Relaxed structures: P212121 BaGeO3(001) on I-42m Cu2ZnSiTe4(001)

4 cells of BaGeO3(001) on 3 of Cu2ZnSiTe4(001), with [010] along [100]; the film is strained by +4.4% and −2.8% in the plane and −0.3% along its normal. The learned potential PET-MAD placed the film on the substrate, for up to three pairs of terminations. DFT then relaxed up to 6 Å on each side of the interface, with the rest of the substrate held and the rest of the film rigid, and the same atoms of each slab alone.

The interface (24 Ba, 24 Cu, 24 Ge, 72 O, 12 Si, 48 Te and 12 Zn atoms), relaxed in r2SCAN+rVV10:
216
Lattice="5.952 0 0 0 17.8561 0 0 0 56" pbc="T T F"
Cu 2.96 0.035 7.586
Cu 2.96 5.987 7.586
Cu 2.96 11.939 7.586
Te 4.754 1.608 7.722
Te 1.218 4.357 7.722
Te 4.754 7.56 7.722
Te 1.218 10.309 7.722
Te 4.754 13.512 7.722
Te 1.218 16.261 7.722
Zn 2.974 2.969 9.223
Zn 2.974 8.921 9.223
Zn 2.974 14.873 9.223
Si 5.948 -0.001 9.296
Si 5.948 5.951 9.296
Si 5.948 11.903 9.296
Te 1.46 1.437 10.824
Te 4.487 4.514 10.821
Te 1.46 7.389 10.824
Te 4.487 10.466 10.821
Te 1.46 13.341 10.824
Te 4.487 16.418 10.821
Cu 2.976 0 12.251
Cu 0 2.976 12.251
Cu 2.976 5.952 12.251
Cu 0 8.928 12.251
Cu 2.976 11.904 12.251
Cu 0 14.88 12.251
Te 4.416 1.536 13.676
Te 1.536 4.416 13.676
Te 4.416 7.488 13.676
Te 1.536 10.368 13.676
Te 4.416 13.44 13.676
Te 1.536 16.32 13.676
Zn 0 0 15.212
Si 2.976 2.976 15.212
Zn 0 5.952 15.212
Si 2.976 8.928 15.212
Zn 0 11.904 15.212
Si 2.976 14.88 15.212
Te 1.536 1.536 16.748
Te 4.416 4.416 16.748
Te 1.536 7.488 16.748
Te 4.416 10.368 16.748
Te 1.536 13.44 16.748
Te 4.416 16.32 16.748
Cu 2.976 0 18.174
Cu 0 2.976 18.174
Cu 2.976 5.952 18.174
Cu 0 8.928 18.174
Cu 2.976 11.904 18.174
Cu 0 14.88 18.174
Te 4.512 1.44 19.599
Te 1.44 4.512 19.599
Te 4.512 7.392 19.599
Te 1.44 10.464 19.599
Te 4.512 13.344 19.599
Te 1.44 16.416 19.599
Si 0 0 21.135
Zn 2.976 2.976 21.135
Si 0 5.952 21.135
Zn 2.976 8.928 21.135
Si 0 11.904 21.135
Zn 2.976 14.88 21.135
Te 1.44 1.44 22.671
Te 4.512 4.512 22.671
Te 1.44 7.392 22.671
Te 4.512 10.464 22.671
Te 1.44 13.344 22.671
Te 4.512 16.416 22.671
Cu 2.976 0 24.096
Cu 0 2.976 24.096
Cu 2.976 5.952 24.096
Cu 0 8.928 24.096
Cu 2.976 11.904 24.096
Cu 0 14.88 24.096
Te 4.434 1.54 25.495
Te 1.524 4.433 25.548
Te 1.503 10.376 25.502
Te 4.442 13.419 25.513
Te 1.525 16.317 25.492
Te 4.424 7.479 25.55
Zn 0.089 0.079 27.042
Si 3 2.974 27.042
Si 2.938 8.935 27.035
Si 2.967 14.863 27.004
Zn 0.037 5.991 27.143
Zn 0.004 11.887 27.102
Te 4.344 16.422 28.433
Te 1.751 1.439 28.638
Te 4.391 4.418 28.59
Te 4.244 10.442 28.552
Te 1.663 13.368 28.63
Te 1.622 7.514 28.712
Cu 5.68 2.521 29.609
Cu 5.899 14.842 29.555
Cu 0.301 9.334 29.721
O 5.662 10.353 31.29
O 5.352 1.604 31.352
O 5.268 5.995 31.519
O 5.379 14.865 31.452
Ba 3.729 8.214 31.736
Ba 3.767 12.722 31.726
Ba 3.691 17.257 31.796
Ba 3.62 3.881 31.919
O 2.392 14.945 32.4
O 2.317 1.537 32.486
O 2.314 6.046 32.451
O 2.497 10.485 32.527
Ge 0.621 1.853 32.565
Ge 0.609 6.3 32.591
Ge 0.785 10.719 32.586
Ge 0.695 15.198 32.58
O 0.527 3.622 32.915
O 0.534 8.086 32.918
O 0.551 12.499 32.855
O 0.506 16.978 32.862
O 0.032 1.361 34.195
O 0.152 10.316 34.227
O 0.199 14.734 34.245
O 0.173 5.851 34.305
Ge 5.942 12.955 34.511
Ge 5.899 17.445 34.515
Ge 5.923 4.084 34.568
Ge 5.929 8.544 34.557
O 4.229 12.721 34.606
O 4.199 17.137 34.642
O 4.216 3.809 34.699
O 4.228 8.26 34.694
Ba 2.832 1.594 35.343
Ba 2.836 6.099 35.349
Ba 2.867 10.524 35.343
Ba 2.851 14.964 35.33
O 1.1 3.706 35.819
O 1.109 8.249 35.83
O 1.096 12.643 35.802
O 1.083 17.157 35.782
O 4.108 1.372 37.657
O 4.108 5.836 37.657
O 4.108 10.3 37.657
O 4.108 14.764 37.657
Ba 5.863 3.562 38.145
Ba 5.863 8.026 38.145
Ba 5.863 12.49 38.145
Ba 5.863 16.954 38.145
O 1.286 1.398 38.782
O 1.286 5.862 38.782
O 1.286 10.326 38.782
O 1.286 14.791 38.782
Ge 2.985 1.1 38.94
Ge 2.985 5.564 38.94
Ge 2.985 10.028 38.94
Ge 2.985 14.492 38.94
O 3.141 3.789 39.261
O 3.141 8.253 39.261
O 3.141 12.717 39.261
O 3.141 17.181 39.261
O 3.536 1.551 40.595
O 3.536 6.015 40.595
O 3.536 10.479 40.595
O 3.536 14.943 40.595
Ge 3.678 3.324 40.92
Ge 3.678 7.788 40.92
Ge 3.678 12.252 40.92
Ge 3.678 16.716 40.92
O 5.384 3.562 41.083
O 5.384 8.027 41.083
O 5.384 12.491 41.083
O 5.384 16.955 41.083
Ba 0.804 1.302 41.707
Ba 0.804 5.766 41.707
Ba 0.804 10.23 41.707
Ba 0.804 14.694 41.707
O 2.558 3.656 42.193
O 2.558 8.12 42.193
O 2.558 12.584 42.193
O 2.558 17.048 42.193
O 5.532 1.473 44.031
O 5.532 5.937 44.031
O 5.532 10.401 44.031
O 5.532 14.865 44.031
Ba 3.792 3.812 44.527
Ba 3.792 8.277 44.527
Ba 3.792 12.741 44.527
Ba 3.792 17.205 44.527
O 2.394 1.537 45.223
O 2.394 6.001 45.223
O 2.394 10.465 45.223
O 2.394 14.929 45.223
Ge 0.677 1.803 45.324
Ge 0.677 6.267 45.324
Ge 0.677 10.731 45.324
Ge 0.677 15.195 45.324
O 0.475 3.571 45.6
O 0.475 8.035 45.6
O 0.475 12.499 45.6
O 0.475 16.963 45.6
O 0.128 1.337 46.968
O 0.128 5.801 46.968
O 0.128 10.265 46.968
O 0.128 14.73 46.968
Ge 0.056 4.012 47.32
Ge 0.056 8.476 47.32
Ge 0.056 12.94 47.32
Ge 0.056 17.404 47.32
O 4.313 3.748 47.536
O 4.313 8.213 47.536
O 4.313 12.677 47.536
O 4.313 17.141 47.536
Ba 2.87 1.564 48.002
Ba 2.87 6.028 48.002
Ba 2.87 10.492 48.002
Ba 2.87 14.956 48.002
O 1.361 3.733 48.39
O 1.361 8.197 48.39
O 1.361 12.661 48.39
O 1.361 17.125 48.39

The strained slab of P212121 BaGeO3(001) alone (24 Ba, 24 Ge and 72 O atoms), relaxed in r2SCAN+rVV10:
120
Lattice="5.952 0 0 0 17.8561 0 0 0 30.24" pbc="T T F"
O 5.327 1.525 6.648
O 5.327 5.989 6.648
O 5.327 10.453 6.648
O 5.327 14.917 6.648
Ba 3.81 3.817 7.06
Ba 3.811 8.281 7.059
Ba 3.81 12.745 7.06
Ba 3.81 17.209 7.06
O 2.368 1.542 7.524
O 2.368 6.006 7.524
O 2.368 10.469 7.524
O 2.368 14.934 7.523
Ge 0.67 1.804 7.731
Ge 0.67 6.268 7.731
Ge 0.671 10.732 7.731
Ge 0.671 15.196 7.731
O 0.59 3.592 8.085
O 0.59 8.057 8.085
O 0.591 12.52 8.085
O 0.59 16.984 8.085
O 0.237 1.364 9.445
O 0.238 5.828 9.445
O 0.238 10.292 9.444
O 0.238 14.757 9.445
Ge 0.039 4.06 9.73
Ge 0.039 8.524 9.73
Ge 0.039 12.989 9.73
Ge 0.039 17.452 9.73
O 4.275 3.792 9.827
O 4.275 8.256 9.827
O 4.275 12.72 9.827
O 4.275 17.184 9.827
Ba 2.874 1.607 10.524
Ba 2.874 6.071 10.524
Ba 2.874 10.535 10.524
Ba 2.874 14.999 10.524
O 1.142 3.734 11.019
O 1.142 8.199 11.019
O 1.142 12.663 11.019
O 1.142 17.126 11.019
O 4.104 1.389 12.85
O 4.104 5.853 12.85
O 4.104 10.317 12.85
O 4.104 14.781 12.85
Ba 5.859 3.579 13.338
Ba 5.859 8.043 13.338
Ba 5.859 12.507 13.338
Ba 5.859 16.971 13.338
O 1.281 1.415 13.975
O 1.281 5.879 13.975
O 1.281 10.343 13.975
O 1.281 14.807 13.975
Ge 2.98 1.117 14.132
Ge 2.98 5.581 14.132
Ge 2.98 10.045 14.132
Ge 2.98 14.509 14.132
O 3.136 3.806 14.454
O 3.136 8.27 14.454
O 3.136 12.734 14.454
O 3.136 17.198 14.454
O 3.532 1.568 15.788
O 3.532 6.032 15.788
O 3.532 10.496 15.788
O 3.532 14.96 15.788
Ge 3.674 3.341 16.112
Ge 3.674 7.805 16.112
Ge 3.674 12.269 16.112
Ge 3.674 16.733 16.112
O 5.379 3.579 16.275
O 5.379 8.043 16.275
O 5.379 12.508 16.275
O 5.379 16.971 16.275
Ba 0.8 1.319 16.9
Ba 0.8 5.783 16.9
Ba 0.8 10.247 16.9
Ba 0.8 14.711 16.9
O 2.554 3.673 17.385
O 2.554 8.137 17.385
O 2.554 12.601 17.385
O 2.554 17.065 17.385
O 5.528 1.49 19.224
O 5.528 5.954 19.224
O 5.528 10.418 19.224
O 5.528 14.882 19.224
Ba 3.788 3.829 19.72
Ba 3.788 8.293 19.72
Ba 3.788 12.758 19.72
Ba 3.788 17.221 19.72
O 2.389 1.554 20.415
O 2.389 6.018 20.415
O 2.389 10.482 20.415
O 2.389 14.946 20.415
Ge 0.673 1.82 20.516
Ge 0.673 6.284 20.516
Ge 0.673 10.748 20.516
Ge 0.673 15.212 20.516
O 0.471 3.588 20.793
O 0.471 8.052 20.793
O 0.471 12.516 20.793
O 0.471 16.98 20.793
O 0.124 1.354 22.161
O 0.124 5.818 22.161
O 0.124 10.282 22.161
O 0.124 14.747 22.161
Ge 0.052 4.029 22.512
Ge 0.052 8.492 22.512
Ge 0.052 12.957 22.512
Ge 0.052 17.421 22.512
O 4.309 3.765 22.728
O 4.309 8.229 22.728
O 4.309 12.693 22.728
O 4.309 17.157 22.728
Ba 2.866 1.581 23.195
Ba 2.866 6.045 23.195
Ba 2.866 10.509 23.195
Ba 2.866 14.973 23.195
O 1.357 3.75 23.583
O 1.357 8.214 23.583
O 1.357 12.678 23.583
O 1.357 17.142 23.583
